Relaxed surfaces of Sn4PoSe3 (Pm-3m)

Miller indices refer to the conventional cell with roughly a = 6.1 Å. A slab's termination, or an adsorbate's site, needn't be the most stable one. Unless it was free, the lattice is the bulk crystal's, which may come from another functional.

A (100) slab (3 Po, 9 Se and 12 Sn atoms), relaxed in r2SCAN+rVV10 with the first 8 atoms held:
24
Lattice="6.1324 0 0 0 6.1324 0 0 0 29.6311" pbc="T T F"
Sn 0 0 13.282
Se 3.066 0 13.282
Se 0 3.066 13.282
Sn 3.066 3.066 13.282
Se 0 0 16.349
Sn 3.066 0 16.349
Sn 0 3.066 16.349
Po 3.066 3.066 16.349
Sn 3.066 3.066 7.04
Sn 0 0 7.326
Se 3.066 0 7.284
Se 0 3.066 7.284
Sn 3.066 0 10.045
Sn 0 3.066 10.045
Po 3.066 3.066 10.049
Se 0 0 10.063
Sn 0 0 19.517
Se 3.066 0 19.49
Se 0 3.066 19.49
Sn 3.066 3.066 19.631
Sn 3.066 0 22.234
Sn 0 3.066 22.234
Se 0 0 22.274
Po 3.066 3.066 22.82

A (211) slab (5 Po, 15 Se and 20 Sn atoms), relaxed in r2SCAN+rVV10 with the first 12 atoms held:
40
Lattice="8.6726 0 0 0 10.6217 0 0 0 26.8178" pbc="T T F"
Sn 2.168 3.541 12.157
Sn 6.504 3.541 12.157
Se 2.168 8.851 12.157
Se 6.504 8.851 12.157
Po 0 1.77 13.409
Se 4.336 1.77 13.409
Sn 0 7.081 13.409
Sn 4.336 7.081 13.409
Sn 2.168 0 14.661
Sn 6.504 0 14.661
Se 2.168 5.311 14.661
Se 6.504 5.311 14.661
Se 6.671 5.291 7.419
Sn 2.497 0.211 7.569
Po 8.667 9.162 7.959
Sn 4.824 3.553 8.272
Sn 8.549 3.743 8.636
Se 4.246 9.027 8.585
Se 6.637 1.992 9.65
Sn 6.674 7.119 9.62
Sn 2.174 7.539 9.56
Se 2.206 1.629 9.913
Po 4.28 5.351 10.704
Sn 0.025 10.59 10.75
Se 8.613 5.317 10.955
Sn 4.348 10.592 11.027
Sn 4.348 3.57 15.791
Se 8.613 8.845 15.863
Sn 0.025 3.573 16.068
Po 4.28 8.812 16.113
Se 2.206 1.911 16.905
Se 6.637 1.549 17.168
Sn 6.674 7.043 17.198
Sn 2.174 6.623 17.258
Se 4.246 5.135 18.233
Sn 8.549 10.419 18.182
Sn 4.824 10.609 18.546
Po 8.667 5 18.859
Sn 2.497 3.33 19.248
Se 6.671 8.872 19.399

A (310) slab (6 Po, 18 Se and 24 Sn atoms), relaxed in r2SCAN+rVV10 with the first 16 atoms held:
48
Lattice="6.1324 0 0 0 19.3925 0 0 0 24.9659" pbc="T T F"
Se 0 4.848 11.028
Sn 3.066 4.848 11.028
Se 0 14.544 11.028
Sn 3.066 14.544 11.028
Sn 0 1.939 11.998
Se 3.066 1.939 11.998
Sn 0 11.635 11.998
Po 3.066 11.635 11.998
Se 0 8.727 12.968
Sn 3.066 8.727 12.968
Se 0 18.423 12.968
Sn 3.066 18.423 12.968
Sn 0 5.818 13.937
Po 3.066 5.818 13.937
Sn 0 15.514 13.937
Se 3.066 15.514 13.937
Sn 3.066 16.159 7.166
Sn 3.066 7.077 7.314
Se 0 6.912 7.401
Se 0 16.397 7.382
Po 3.066 4.111 7.73
Sn 0 4.321 8.309
Se 3.066 13.715 8.308
Sn 0 13.813 8.363
Sn 3.066 10.55 9.166
Sn 3.066 1.251 9.344
Se 0 1.051 9.378
Se 0 10.643 9.384
Sn 0 17.617 9.846
Po 3.066 17.56 9.849
Sn 0 7.885 9.945
Se 3.066 7.765 9.968
Se 0 12.509 15.025
Se 0 2.847 15.07
Sn 3.066 2.813 15.128
Sn 3.066 12.402 15.2
Sn 0 9.646 15.576
Se 3.066 9.647 15.59
Sn 0 19.317 15.561
Po 3.066 19.307 16.066
Sn 3.066 16.109 16.633
Se 0 6.518 16.706
Se 0 16.245 16.65
Sn 3.066 6.52 16.957
Sn 0 13.648 17.52
Sn 0 3.933 17.58
Se 3.066 3.905 17.646
Po 3.066 13.254 18.083

A (210) slab (4 Po, 12 Se and 16 Sn atoms), relaxed in r2SCAN+rVV10 with the first 16 atoms held:
32
Lattice="6.1324 0 0 0 13.7125 0 0 0 23.8988" pbc="T T F"
Se 0 5.485 9.893
Sn 3.066 5.485 9.893
Sn 0 12.341 9.893
Po 3.066 12.341 9.893
Sn 0 2.743 11.264
Se 3.066 2.743 11.264
Se 0 9.599 11.264
Sn 3.066 9.599 11.264
Se 0 0 12.635
Sn 3.066 0 12.635
Sn 0 6.856 12.635
Po 3.066 6.856 12.635
Se 0 4.114 14.006
Sn 3.066 4.114 14.006
Sn 0 10.97 14.006
Se 3.066 10.97 14.006
Po 3.066 4.379 7.004
Sn 3.066 10.696 7.323
Se 0 10.95 7.49
Sn 0 4.072 7.56
Sn 3.066 1.745 8.643
Se 0 1.561 8.691
Se 3.066 8.35 8.68
Sn 0 8.479 8.698
Sn 0 0.981 15.24
Se 0 8.001 15.246
Sn 3.066 8.001 15.523
Po 3.066 1.293 15.725
Sn 0 5.478 16.368
Se 0 12.225 16.428
Se 3.066 5.453 16.451
Sn 3.066 12.072 16.494
